Relaxed point defects in Ga4SnSb2Te (I-42m)

Each is one defect in a periodic cell, named by the atoms that it adds and removes. Nearby atoms may have rearranged, and its site needn't be the most stable one. Unless it was free, the lattice is the bulk crystal's, which may come from another functional.

One interstitial Cl atom (ClGa24Sb12Sn6Te6, atomic moments summing to 0.6 μB), loosely relaxed in r2SCAN+rVV10:
49
Lattice="3.0655 -9.1964 -6.1602 3.0655 9.1964 -6.1602 9.1964 -3.0655 6.1602" pbc="T T T"
Sb 6.258 -3.082 -9.21
Sb 9.188 -0.018 -9.223
Ga 4.553 -4.573 -7.729
Ga 7.777 -1.606 -7.653
Ga 4.554 1.666 -7.664
Te 6.132 -0.006 -6.169
Te 6.135 -6.167 -6.11
Sn 3.101 -3.051 -6.134
Sn 9.238 -3.118 -6.135
Sn 9.171 3.067 -6.124
Ga 4.537 -7.736 -4.565
Ga 13.844 -4.576 -4.565
Ga 7.687 -4.545 -4.587
Ga 4.568 -1.572 -4.574
Ga 10.724 -1.587 -4.632
Ga 7.696 1.551 -4.589
Ga 4.567 4.555 -4.643
Cl 12.234 -6.191 -3.272
Sb 3.087 -6.118 -3.062
Sb 6.149 -3.025 -3.063
Sb 12.305 -2.952 -3.06
Sb 3.082 0.017 -3.094
Sb 9.215 -0.036 -3.136
Sb 6.095 3.041 -3.131
Sb 9.151 6.132 -3.121
Sb 9.071 -6.132 -3.037
Ga 10.796 1.481 -1.659
Ga 4.689 -4.635 -1.557
Ga 10.793 -4.648 -1.57
Ga 1.49 -1.471 -1.582
Ga 7.565 4.639 -1.642
Ga 10.706 -10.872 -1.515
Ga 7.545 -7.629 -1.514
Ga 7.661 -1.458 -1.544
Ga 4.643 1.501 -1.539
Te 9.196 3.065 -0.258
Te 9.21 -9.174 -0.01
Te 3.081 -3.052 -0.036
Te 9.183 -3.043 0.018
Sn 0.022 -0.016 -0.002
Sn 6.129 -0.004 -0.042
Sn 12.215 0.054 0.002
Ga 4.641 -1.449 1.541
Ga 10.826 -7.594 1.569
Ga 7.606 -4.632 1.554
Ga 10.775 -1.489 1.554
Ga 7.593 1.481 1.585
Sb 9.219 -6.115 3.033
Sb 9.172 -0.153 3.136

One interstitial Cl atom (ClGa64Sb32Sn16Te16, charge -1), relaxed in r2SCAN+rVV10:
129
Lattice="12.2619 12.2619 0 -12.2619 12.2619 0 0 12.2619 12.3203" pbc="T T T"
Sn 6.154 12.25 0.013
Te -9.197 15.31 0.002
Te 3.072 15.316 0.002
Sn -0.012 18.409 0.014
Ga -1.475 10.787 1.548
Ga 4.612 10.792 1.546
Ga -7.606 16.915 1.543
Ga -1.471 4.66 1.554
Ga -4.651 7.602 1.559
Ga 1.477 7.606 1.556
Ga -7.602 10.782 1.555
Ga -10.788 13.727 1.557
Ga -4.656 13.732 1.558
Ga 1.474 13.735 1.56
Ga 7.616 13.773 1.555
Ga -1.477 16.878 1.552
Ga 4.662 16.915 1.554
Ga -4.667 19.861 1.567
Ga 1.521 19.856 1.558
Ga -1.456 23.053 1.589
Cl -3.052 21.456 2.98
Sb 0.02 3.085 3.076
Sb -3.058 6.135 3.083
Sb 3.063 6.129 3.076
Sb -6.124 9.196 3.081
Sb 0.006 9.204 3.074
Sb 6.023 9.196 3.075
Sb -9.18 12.27 3.082
Sb -3.06 12.266 3.077
Sb 3.06 12.282 3.083
Sb 9.221 12.386 3.09
Sb -6.143 15.315 3.076
Sb 0.017 15.323 3.082
Sb 6.128 15.338 3.079
Sb -3.086 18.279 3.079
Sb 3.083 18.375 3.088
Sb 0.126 21.463 3.09
Ga -1.575 7.721 4.604
Ga -4.535 10.673 4.597
Ga 1.597 10.673 4.599
Ga -7.716 13.848 4.606
Ga -1.583 13.854 4.606
Ga 4.551 13.855 4.614
Ga -4.554 16.745 4.611
Ga -10.656 16.806 4.595
Ga 1.599 16.794 4.614
Ga 7.729 16.798 4.6
Ga -7.76 19.979 4.612
Ga -1.587 19.97 4.586
Ga 4.549 19.977 4.608
Ga -4.53 22.935 4.575
Ga 1.655 22.933 4.618
Ga -1.564 26.172 4.622
Sn -3.061 9.2 6.158
Sn 3.059 9.204 6.175
Te 0.002 12.251 6.158
Te 6.109 12.283 6.18
Sn -9.19 15.333 6.164
Sn -3.062 15.319 6.178
Sn 3.072 15.325 6.159
Te 0.037 18.346 6.193
Te -12.251 18.382 6.159
Te -6.126 18.388 6.151
Te 6.138 18.378 6.159
Sn -3.063 21.464 6.209
Sn 3.086 21.453 6.185
Te 0.009 24.511 6.154
Te 6.134 24.514 6.159
Sn -3.06 27.606 6.181
Ga -1.587 10.67 7.722
Ga 1.592 13.849 7.715
Ga -4.545 13.852 7.719
Ga -7.711 16.809 7.717
Ga -1.567 16.789 7.724
Ga 4.542 16.797 7.719
Ga -10.664 19.979 7.718
Ga -4.539 19.98 7.735
Ga 1.593 19.959 7.714
Ga 7.721 19.982 7.712
Ga -1.582 22.933 7.742
Ga 4.544 22.935 7.728
Ga -7.719 22.952 7.716
Ga -4.558 26.115 7.71
Ga 1.589 26.11 7.711
Ga -1.579 29.063 7.726
Sb -3.067 12.276 9.226
Sb 3.064 12.263 9.242
Sb -6.128 15.334 9.246
Sb 6.135 15.332 9.241
Sb -9.191 18.392 9.245
Sb -3.054 18.386 9.234
Sb 3.069 18.391 9.24
Sb 9.204 18.385 9.221
Sb -12.245 21.457 9.227
Sb -6.136 21.466 9.236
Sb 0.016 21.456 9.239
Sb 6.125 21.464 9.228
Sb -3.066 24.536 9.235
Sb 3.072 24.534 9.244
Sb 0.01 27.591 9.246
Sb 0.004 15.317 9.251
Ga 4.657 19.864 10.75
Ga 7.612 23.047 10.724
Ga -1.467 32.122 10.717
Ga -1.472 13.729 10.76
Ga -4.641 16.923 10.759
Ga 1.482 16.911 10.767
Ga -7.598 19.873 10.754
Ga -1.471 19.868 10.752
Ga -10.781 23.049 10.763
Ga -4.65 23.047 10.757
Ga 1.479 23.049 10.758
Ga -7.604 25.997 10.757
Ga -1.478 25.998 10.753
Ga 4.675 25.99 10.774
Ga -4.653 29.181 10.757
Ga 1.474 29.187 10.781
Te 9.202 21.448 12.143
Sn 0.001 12.26 12.314
Te -3.056 15.334 12.307
Sn -6.127 18.397 12.315
Sn 0.002 18.4 12.316
Sn 6.127 18.393 12.304
Te -9.18 21.449 12.309
Te -3.063 21.448 12.315
Te 3.055 21.45 12.302
Sn -6.128 24.523 12.317
Sn 0.001 24.53 12.313
Te -3.068 27.569 12.306

One interstitial Cl atom (ClGa64Sb32Sn16Te16, charge +1), loosely relaxed in r2SCAN+rVV10:
129
Lattice="12.2619 12.2619 0 -12.2619 12.2619 0 0 12.2619 12.3203" pbc="T T T"
Sn -0.02 0.052 0.012
Te 3.063 3.073 0.005
Sn -0.01 6.145 0
Te -9.195 9.22 0.002
Te -3.076 9.193 0.015
Sn -0.013 12.248 0.008
Sn -6.123 12.293 0.01
Sn 6.084 12.292 0.005
Te 3.09 15.241 0.029
Te -3.027 15.336 0.031
Sn 6.112 18.396 0.012
Sn 0.474 17.961 0.506
Ga -1.489 4.663 1.548
Ga 4.682 10.735 1.55
Ga -4.609 19.819 1.539
Ga -4.677 7.612 1.564
Ga 1.468 7.608 1.564
Ga -7.607 10.822 1.565
Ga -1.491 10.787 1.58
Ga 1.485 13.647 1.602
Ga -10.785 13.763 1.569
Ga -4.642 13.768 1.56
Ga 7.576 13.758 1.551
Ga -7.606 16.926 1.562
Ga 4.623 16.917 1.554
Ga 1.489 20.032 1.647
Ga -1.501 23.12 1.571
Ga -1.395 16.659 1.828
Sb -0.019 3.081 3.078
Sb -3.082 6.14 3.073
Sb 3.063 6.143 3.079
Sb -0.006 9.199 3.091
Sb 3.106 12.206 3.099
Sb -3.082 12.274 3.087
Sb 9.148 12.292 3.095
Sb -6.135 15.342 3.084
Sb 6.099 15.335 3.08
Sb -3 18.364 3.078
Sb 3.018 18.387 3.087
Sb -6.092 21.417 3.069
Sb -0.084 21.514 3.127
Sb 6.103 21.466 3.076
Sb 3.05 24.543 3.089
Sb 0.059 15.104 3.298
Ga -1.615 7.731 4.597
Ga 1.603 10.641 4.611
Ga -4.573 10.696 4.58
Ga 4.54 13.837 4.616
Ga -7.735 13.874 4.61
Ga -10.685 16.815 4.587
Ga -4.53 16.803 4.592
Ga 7.69 16.817 4.578
Ga -7.701 19.971 4.603
Ga 4.478 20.003 4.568
Ga -4.551 22.921 4.604
Ga 1.553 22.979 4.615
Ga -1.612 26.136 4.599
Ga -1.625 13.731 4.747
Ga 1.592 16.781 4.656
Ga -1.607 19.963 4.659
Te -0.018 6.136 6.14
Sn -3.085 9.237 6.133
Te 6.016 18.38 6.066
Sn 3.015 21.474 6.146
Te 0.029 12.199 6.217
Sn -3.084 15.335 6.182
Sn 3.083 15.314 6.193
Sn 9.162 15.348 6.151
Sn -9.219 15.355 6.159
Te -6.119 18.381 6.165
Te -0.008 18.374 6.182
Sn -9.176 21.449 6.173
Sn -3.08 21.475 6.188
Te -6.134 24.507 6.169
Te 6.104 24.527 6.16
Te -0.036 24.559 6.174
Ga 7.5 20.067 7.512
Ga -1.592 10.677 7.715
Ga -4.576 13.862 7.718
Ga 1.593 13.851 7.75
Ga -7.727 16.809 7.714
Ga -1.609 16.802 7.741
Ga 4.538 16.802 7.744
Ga -10.673 19.947 7.693
Ga -4.558 19.988 7.738
Ga 1.574 19.985 7.723
Ga -7.72 22.934 7.738
Ga -1.598 22.951 7.736
Ga 4.473 22.962 7.701
Ga -4.55 26.113 7.715
Ga 1.543 26.171 7.723
Ga -1.618 29.111 7.681
Sb 8.907 18.417 8.953
Sb 0.036 9.216 9.224
Sb -3.074 12.282 9.223
Sb -0.004 15.34 9.249
Sb 3.057 18.4 9.243
Sb -0.016 21.462 9.245
Sb 6.066 21.503 9.214
Sb 3.004 24.55 9.229
Sb -6.133 27.58 9.248
Sb 6.105 27.594 9.25
Sb 3.063 30.655 9.25
Sb -3.082 18.4 9.254
Sb -6.14 21.468 9.265
Sb -9.203 24.518 9.261
Sb -3.078 24.537 9.253
Sb -0.066 27.643 9.265
Ga -2.056 32.575 10.246
Ga 7.521 23.135 10.717
Ga 4.629 25.978 10.739
Ga -1.494 13.755 10.752
Ga -4.677 16.919 10.77
Ga 1.473 16.926 10.772
Ga -7.619 19.868 10.775
Ga -1.492 19.876 10.768
Ga 4.655 19.871 10.752
Ga 1.467 23.037 10.77
Ga -10.805 23.077 10.811
Ga -4.658 23.055 10.786
Ga -7.617 26.005 10.775
Ga -1.487 25.996 10.781
Ga 1.566 29.086 10.759
Ga -4.661 29.179 10.758
Cl -1.653 30.788 11.66
Sn 6.13 18.395 12.311
Te 3.061 21.441 12.317
Te 9.084 21.6 12.316
Te 9.178 27.592 12.318
